Relaxed structures: Fm-3m NaF(100) on I4/mmm Ba2ZrO4(001)

8 cells of NaF(100) on 5 of Ba2ZrO4(001), with [010] along [2-10]; the film is strained by +2.9% and +2.9% in the plane and −0.8% along its normal. The learned potential PET-MAD placed the film on the substrate, for up to three pairs of terminations. DFT then relaxed up to 6 Å on each side of the interface, with the rest of the substrate held and the rest of the film rigid, and the same atoms of each slab alone.

The interface (30 Ba, 64 F, 64 Na, 60 O and 15 Zr atoms), relaxed in r2SCAN+rVV10:
233
Lattice="4.1816 8.3632 0 -8.3632 4.1816 0 0 0 50.4" pbc="T T F"
O -4.193 4.186 7.177
O -0.012 4.186 7.177
O -4.193 8.367 7.177
O -0.012 8.367 7.177
O 4.17 8.367 7.177
Ba -2.087 2.093 7.295
Ba -6.269 6.275 7.295
Ba -2.087 6.275 7.295
Ba 2.094 6.275 7.295
Ba -2.087 10.457 7.295
Zr -0.003 0.002 9.241
O -4.188 2.093 9.247
O -0.007 2.093 9.247
O -6.277 4.179 9.244
Zr -4.185 4.184 9.241
O -2.095 4.179 9.244
Zr -0.003 4.184 9.241
O 2.086 4.179 9.244
O -4.188 6.275 9.247
O -0.007 6.275 9.247
Zr -4.185 8.366 9.241
O -2.095 8.36 9.244
Zr -0.003 8.366 9.241
O 2.086 8.36 9.244
O -4.188 10.457 9.247
Ba -2.094 2.091 11.25
Ba -6.276 6.273 11.25
Ba -2.094 6.273 11.25
Ba 2.088 6.273 11.25
Ba -2.094 10.454 11.25
O -0.005 0.008 11.391
O -4.187 4.19 11.391
O -0.005 4.19 11.391
O -4.187 8.371 11.391
O -0.005 8.371 11.391
O -2.091 2.091 13.854
O -6.272 6.272 13.854
O -2.091 6.272 13.854
O 2.091 6.272 13.854
O -2.091 10.454 13.854
Ba 0 0 13.99
Ba -4.182 4.182 13.99
Ba 0 4.182 13.99
Ba -4.182 8.363 13.99
Ba 0 8.363 13.99
O -4.182 2.091 15.973
Zr -2.091 2.091 15.973
O 0 2.091 15.973
O -6.272 4.182 15.973
O -2.091 4.182 15.973
O 2.091 4.182 15.973
Zr -6.272 6.272 15.973
O -4.182 6.272 15.973
Zr -2.091 6.272 15.973
O 0 6.272 15.973
Zr 2.091 6.272 15.973
O -2.091 8.363 15.973
O 2.091 8.363 15.973
O -4.182 10.454 15.973
Zr -2.091 10.454 15.973
Ba 0 0 17.955
Ba -4.182 4.182 17.955
Ba 0 4.182 17.955
Ba -4.182 8.363 17.955
Ba 0 8.363 17.955
O -2.091 2.091 18.091
O -6.272 6.272 18.091
O -2.091 6.272 18.091
O 2.091 6.272 18.091
O -2.091 10.454 18.091
O -4.138 4.123 20.526
O -4.233 8.416 20.541
O 0.023 4.152 20.565
O 0.092 8.394 20.598
O 4.114 8.366 20.626
Ba -2.083 2.054 20.701
Ba -6.305 6.272 20.691
Ba -2.07 6.279 20.684
Ba 2.111 6.306 20.706
Ba -2.1 10.46 20.702
O -6.251 4.18 22.598
Zr -4.185 4.176 22.631
O -2.08 4.169 22.64
O -4.185 6.269 22.568
O -2.1 8.377 22.589
O -4.156 2.096 22.744
Zr 0.006 4.183 22.675
O 2.083 4.184 22.712
O 0.035 6.28 22.66
Zr -4.186 8.37 22.664
Zr 0.009 8.377 22.749
O -0.013 2.096 22.783
O -4.205 10.447 22.753
Zr -4.179 12.535 22.803
O 2.097 8.368 22.945
Ba -6.162 6.201 24.608
Ba -2.142 6.304 24.551
Ba -2.075 2.31 24.671
O -4.096 4.279 24.735
Ba 1.965 6.139 24.698
O -4.181 8.214 24.745
Ba -2.095 10.404 24.69
O -7.999 4.139 24.821
O -0.062 4.314 24.787
O -0.281 8.33 24.797
Na -3.729 4.418 27.1
Na -4.388 7.868 27.09
Na -0.311 5.317 27.223
F -2.369 6.511 27.214
Na -1.117 8.482 27.176
F -1.625 3.286 27.306
Na -6.883 3.729 27.323
F 1.871 4.614 27.294
F -5.757 5.707 27.258
F -3.373 9.932 27.296
F -0.43 10.661 27.264
Na 0.52 2.509 27.425
F 0.872 7.409 27.441
F -0.527 0.478 27.615
Na 2.961 6.691 27.608
Na 1.576 9.571 27.591
F -3.573 4.506 29.524
Na -2.458 6.556 29.512
F -4.492 7.682 29.524
F -1.364 8.628 29.546
Na -4.624 2.424 29.57
F 0.655 2.485 29.643
F -6.661 3.533 29.604
Na -1.512 3.451 29.612
Na 1.776 4.517 29.599
F -0.377 5.467 29.562
Na -5.592 5.629 29.561
Na -3.402 9.729 29.59
F -2.541 1.351 29.739
F 2.832 6.59 29.747
Na 0.677 7.54 29.679
Na -0.385 0.385 29.77
F -2.458 6.585 31.846
Na -2.495 1.372 31.937
F -4.578 2.423 31.878
Na 0.676 2.446 31.902
Na -6.636 3.48 31.888
F -1.442 3.464 31.89
Na -3.528 4.512 31.855
F 1.735 4.508 31.888
Na -0.378 5.525 31.873
F -5.595 5.58 31.866
Na 2.789 6.586 31.94
F 0.669 7.612 31.915
Na -4.529 7.653 31.856
Na -1.405 8.671 31.867
F -3.469 9.731 31.881
F -0.367 0.346 31.953
Na -0.369 0.328 34.162
F -2.46 1.373 34.162
Na -4.551 2.419 34.162
F 0.676 2.419 34.162
F -6.642 3.464 34.162
Na -1.415 3.464 34.162
F -3.506 4.51 34.162
Na 1.721 4.51 34.162
Na -5.596 5.555 34.162
F -0.369 5.555 34.162
Na -2.46 6.601 34.162
F 2.767 6.601 34.162
F -4.551 7.646 34.162
Na 0.676 7.646 34.162
F -1.415 8.691 34.162
Na -3.506 9.737 34.162
F -0.369 0.328 36.417
Na -2.46 1.373 36.417
F -4.551 2.419 36.417
Na 0.676 2.419 36.417
Na -6.642 3.464 36.417
F -1.415 3.464 36.417
Na -3.506 4.51 36.417
F 1.721 4.51 36.417
F -5.596 5.555 36.417
Na -0.369 5.555 36.417
F -2.46 6.601 36.417
Na 2.767 6.601 36.417
Na -4.551 7.646 36.417
F 0.676 7.646 36.417
Na -1.415 8.691 36.417
F -3.506 9.737 36.417
Na -0.369 0.328 38.672
F -2.46 1.373 38.672
Na -4.551 2.419 38.672
F 0.676 2.419 38.672
F -6.642 3.464 38.672
Na -1.415 3.464 38.672
F -3.506 4.51 38.672
Na 1.721 4.51 38.672
Na -5.596 5.555 38.672
F -0.369 5.555 38.672
Na -2.46 6.601 38.672
F 2.767 6.601 38.672
F -4.551 7.646 38.672
Na 0.676 7.646 38.672
F -1.415 8.691 38.672
Na -3.506 9.737 38.672
F -0.364 0.332 40.941
Na -2.454 1.377 40.944
F -4.545 2.423 40.941
Na 0.683 2.423 40.944
Na -6.635 3.468 40.944
F -1.409 3.468 40.941
Na -3.499 4.513 40.944
F 1.727 4.514 40.941
F -5.591 5.559 40.941
Na -0.363 5.559 40.944
F -2.454 6.605 40.941
Na 2.774 6.604 40.944
Na -4.544 7.65 40.944
F 0.682 7.65 40.941
Na -1.408 8.695 40.944
F -3.5 9.741 40.941
Na -0.369 0.327 43.199
F -2.459 1.374 43.231
Na -4.55 2.418 43.199
F 0.677 2.419 43.231
F -6.64 3.465 43.231
Na -1.414 3.463 43.199
F -3.504 4.51 43.231
Na 1.722 4.509 43.199
Na -5.596 5.554 43.199
F -0.368 5.555 43.231
Na -2.459 6.599 43.199
F 2.768 6.601 43.231
F -4.55 7.646 43.231
Na 0.677 7.645 43.199
F -1.413 8.691 43.231
Na -3.505 9.736 43.199

The strained slab of Fm-3m NaF(100) alone (64 F and 64 Na atoms), relaxed in r2SCAN+rVV10:
128
Lattice="4.1816 8.3632 0 -8.3632 4.1816 0 0 0 30.24" pbc="T T F"
F -0.367 0.334 7.17
Na -2.461 1.378 7.205
F -4.546 2.423 7.172
Na 0.676 2.421 7.196
Na -6.638 3.467 7.205
F -1.411 3.469 7.173
Na -3.504 4.514 7.204
F 1.724 4.514 7.17
F -5.593 5.558 7.171
Na -0.364 5.557 7.203
F -2.456 6.607 7.17
Na 2.769 6.605 7.202
F 0.68 7.65 7.172
Na -4.549 7.651 7.204
Na -1.411 8.693 7.203
F -3.503 9.742 7.172
Na -0.368 0.329 9.458
F -2.458 1.377 9.465
Na -4.546 2.418 9.46
F 0.679 2.423 9.467
F -6.638 3.468 9.464
Na -1.41 3.466 9.461
F -3.502 4.515 9.464
Na 1.726 4.512 9.46
Na -5.594 5.556 9.459
F -0.365 5.56 9.464
Na -2.458 6.604 9.46
F 2.771 6.606 9.465
Na 0.68 7.647 9.461
F -4.55 7.65 9.463
F -1.412 8.695 9.464
Na -3.502 9.739 9.461
F -0.366 0.333 11.732
Na -2.455 1.376 11.732
F -4.546 2.423 11.731
Na 0.68 2.423 11.733
Na -6.638 3.467 11.732
F -1.412 3.47 11.733
Na -3.504 4.512 11.733
F 1.725 4.516 11.734
F -5.593 5.561 11.732
Na -0.365 5.56 11.734
F -2.457 6.607 11.733
Na 2.77 6.604 11.733
Na -4.548 7.65 11.733
F 0.681 7.649 11.732
Na -1.413 8.695 11.734
F -3.501 9.742 11.733
Na -0.365 0.332 14.002
F -2.456 1.378 14.002
Na -4.547 2.423 14.002
F 0.68 2.423 14.002
F -6.638 3.469 14.002
Na -1.411 3.469 14.002
F -3.501 4.514 14.002
Na 1.726 4.514 14.002
Na -5.592 5.559 14.002
F -0.365 5.559 14.002
Na -2.456 6.605 14.002
F 2.771 6.605 14.002
F -4.547 7.65 14.002
Na 0.68 7.65 14.002
F -1.411 8.696 14.002
Na -3.502 9.741 14.002
F -0.365 0.332 16.256
Na -2.456 1.378 16.256
F -4.547 2.423 16.256
Na 0.68 2.423 16.256
Na -6.638 3.469 16.256
F -1.411 3.469 16.256
Na -3.501 4.514 16.256
F 1.726 4.514 16.256
F -5.592 5.559 16.256
Na -0.365 5.559 16.256
F -2.456 6.605 16.256
Na 2.771 6.605 16.256
Na -4.547 7.65 16.256
F 0.68 7.65 16.256
Na -1.411 8.696 16.256
F -3.502 9.741 16.256
Na -0.365 0.332 18.511
F -2.456 1.378 18.511
Na -4.547 2.423 18.511
F 0.68 2.423 18.511
F -6.638 3.469 18.511
Na -1.411 3.469 18.511
F -3.501 4.514 18.511
Na 1.726 4.514 18.511
Na -5.592 5.559 18.511
F -0.365 5.559 18.511
Na -2.456 6.605 18.511
F 2.771 6.605 18.511
F -4.547 7.65 18.511
Na 0.68 7.65 18.511
F -1.411 8.696 18.511
Na -3.502 9.741 18.511
F -0.359 0.336 20.78
Na -2.449 1.381 20.784
F -4.541 2.427 20.78
Na 0.687 2.427 20.784
Na -6.631 3.472 20.784
F -1.405 3.473 20.78
Na -3.495 4.518 20.784
F 1.731 4.518 20.78
F -5.587 5.563 20.78
Na -0.359 5.563 20.784
F -2.45 6.609 20.78
Na 2.778 6.609 20.784
Na -4.54 7.654 20.784
F 0.686 7.654 20.78
Na -1.404 8.699 20.784
F -3.496 9.745 20.78
Na -0.365 0.331 23.039
Na -4.546 2.422 23.039
Na -1.41 3.467 23.039
Na 1.726 4.513 23.039
Na -5.592 5.558 23.039
Na -2.455 6.604 23.039
Na 0.681 7.649 23.039
Na -3.501 9.74 23.039
F -2.455 1.378 23.07
F 0.682 2.423 23.07
F -6.636 3.469 23.07
F -3.5 4.514 23.07
F -0.364 5.559 23.07
F 2.772 6.605 23.07
F -4.546 7.65 23.07
F -1.409 8.696 23.07
